Relaxed surfaces of Cu2ZnSiSeS3 (P1)

Miller indices refer to the conventional cell with roughly a = 5.3 Å, b = 5.3 Å, c = 6.5 Å, alpha = 65.6°, beta = 65.6°, gamma = 90.0°. A slab's termination, or an adsorbate's site, needn't be the most stable one. Unless it was free, the lattice is the bulk crystal's, which may come from another functional.

A (100) slab (6 Cu, 9 S, 3 Se, 3 Si and 3 Zn atoms), relaxed in r2SCAN with the first 8 atoms held:
24
Lattice="5.3409 0 0 2.6607 5.8714 0 0 0 27.78" pbc="T T F"
Se 6.789 4.137 11.833
Zn 2.67 0.11 12.422
S 3.996 1.919 13.056
Si 2.751 3.591 13.628
S 3.978 5.271 14.181
Cu 5.48 1.29 14.67
S 1.467 3.037 15.273
Cu 5.337 4.706 15.947
Se 1.53 1.713 7.01
Zn 5.673 3.375 8.153
S 6.644 5.422 8.223
Si 2.708 1.153 8.803
S 3.903 2.861 9.493
Cu 2.74 4.793 9.835
S 1.444 0.62 10.527
Cu 5.332 2.281 11.161
Se 4.16 0.667 16.617
Zn 2.679 2.51 17.157
S 4.014 4.332 17.806
Si 0.086 0.113 18.428
S 1.252 1.88 18.979
Cu 5.725 4.001 19.148
Cu 2.848 0.742 19.834
S 7.159 5.333 20.246

A (100) slab (12 Cu, 18 S, 6 Se, 6 Si and 6 Zn atoms), relaxed in r2SCAN with the first 18 atoms held:
48
Lattice="6.4461 0 0 2.0371 9.7294 0 0 0 28.4299" pbc="T T F"
Cu 2.09 0.987 11.833
Cu 6.331 5.852 11.833
Se 4.366 0.389 12.483
Se 2.162 5.253 12.483
Zn 5.444 2.478 13.072
Zn 3.24 7.343 13.072
S 1.193 2.017 13.706
S 5.435 6.882 13.706
Si 2.202 3.841 14.278
Si 6.443 8.706 14.278
S 4.239 3.417 14.831
S 2.034 8.282 14.831
Cu 1.232 0.406 15.32
Cu 5.474 5.271 15.32
S 1.167 4.782 15.922
S 5.409 9.647 15.922
Cu 4.285 1.945 16.597
Cu 2.08 6.81 16.597
Se 4.361 8.899 7.516
Se 6.451 4.181 7.592
Cu 2.345 9.713 8.091
Zn 2.955 1.114 8.732
S 3.301 5.855 8.792
Zn 7.484 5.911 8.811
S 5.243 1.18 8.966
Si 6.351 3 9.469
Si 4.229 7.629 9.483
S 1.929 2.504 10.128
S 6.287 7.345 10.087
Cu 3.221 4.366 10.514
Cu 7.546 9.219 10.528
S 3.231 8.67 11.082
S 5.36 3.868 11.15
Se 6.565 1.385 17.214
Se 4.354 6.217 17.235
Zn 5.396 8.301 17.904
Zn 1.125 3.461 17.959
S 3.367 3.002 18.401
S 7.613 7.885 18.396
Si 0.053 0.029 19.098
Si 4.41 4.796 19.077
S 4.2 9.394 19.589
Cu 3.756 1.267 19.711
S 6.414 4.422 19.686
Cu 1.464 6.115 19.688
Cu 3.821 7.466 20.429
S 5.604 0.749 20.778
S 3.321 5.432 20.789

A (010) slab (6 Cu, 9 S, 3 Se, 3 Si and 3 Zn atoms), relaxed in r2SCAN with the first 8 atoms held:
24
Lattice="5.3315 0 0 -2.6537 5.8745 0 0 0 27.8067" pbc="T T F"
Cu 2.661 3.563 11.839
Se 4.071 1.702 12.554
Cu -0.013 5.704 13.096
S 1.318 3.958 13.694
Si 0.105 2.275 14.292
S 1.362 0.608 14.818
Zn 2.796 4.597 15.391
S -1.149 2.816 15.968
Se -0.846 4.027 7.455
Cu 2.722 5.311 7.962
Cu 2.977 2.689 8.673
S 3.864 0.587 8.935
Si 0.037 4.7 9.471
S 1.32 3.052 10.06
Zn 0.093 1.144 10.669
S -1.185 5.216 11.165
Cu 2.725 1.132 16.635
Se 1.454 5.14 17.301
Cu -0.052 3.346 17.967
S 1.301 1.556 18.376
Si -2.539 5.729 19.111
Zn 3.12 2.049 19.665
S -1.279 4.115 19.698
S 4.287 0.453 20.72

A (011) slab (6 Cu, 9 S, 3 Se, 3 Si and 3 Zn atoms), relaxed in r2SCAN with the first 8 atoms held:
24
Lattice="5.3315 0 0 -2.6206 5.8982 0 0 0 27.6181" pbc="T T F"
S 1.294 0.747 11.82
Zn 2.772 2.495 12.302
Se 1.426 4.396 12.974
Si 0.081 0.241 13.533
S 4.159 1.913 14.082
Cu -0.004 3.733 14.806
S -1.282 5.582 15.19
Cu 2.67 1.456 15.798
S -1.429 4.234 7.112
Se 1.359 2.033 8.033
Zn -0.22 5.813 8.129
Si 2.756 3.671 8.741
S 1.557 5.368 9.461
Cu 0.073 1.343 9.932
S -1.333 3.089 10.457
Cu -0.036 4.881 11.022
S 1.323 3.185 16.587
Zn 2.794 4.939 16.995
Se 4.101 0.972 17.722
Si 0.153 2.712 18.329
S -1.077 4.447 18.827
Cu 2.337 0.645 19.192
Cu 2.702 3.307 19.748
S 1.007 2.11 20.203

A (101) slab (6 Cu, 9 S, 3 Se, 3 Si and 3 Zn atoms), relaxed in r2SCAN with the first 8 atoms held:
24
Lattice="5.3409 0 0 2.6276 5.8972 0 0 0 27.7834" pbc="T T F"
Cu 2.591 3.423 11.812
S 1.283 1.68 12.6
Cu 2.766 0.005 13.043
Se 4.076 3.975 13.671
Si 5.379 2.203 14.287
S 4.094 0.548 14.81
Zn 2.618 4.587 15.508
S 1.265 2.747 15.971
S 6.224 3.978 7.643
Cu 2.515 5.293 7.937
Cu 2.439 2.824 8.726
Se 1.525 0.595 8.887
Si 5.378 4.629 9.509
S 4.096 2.997 10.123
Zn 5.337 1.106 10.785
S 6.576 5.188 11.201
Cu 2.615 0.979 16.599
S 3.934 5.125 17.312
Cu 5.459 3.502 17.841
Se 4.158 1.532 18.36
Si 2.716 5.615 19.079
S 6.726 4.054 19.625
Zn 2.28 1.979 19.746
S 1.214 0.281 20.724
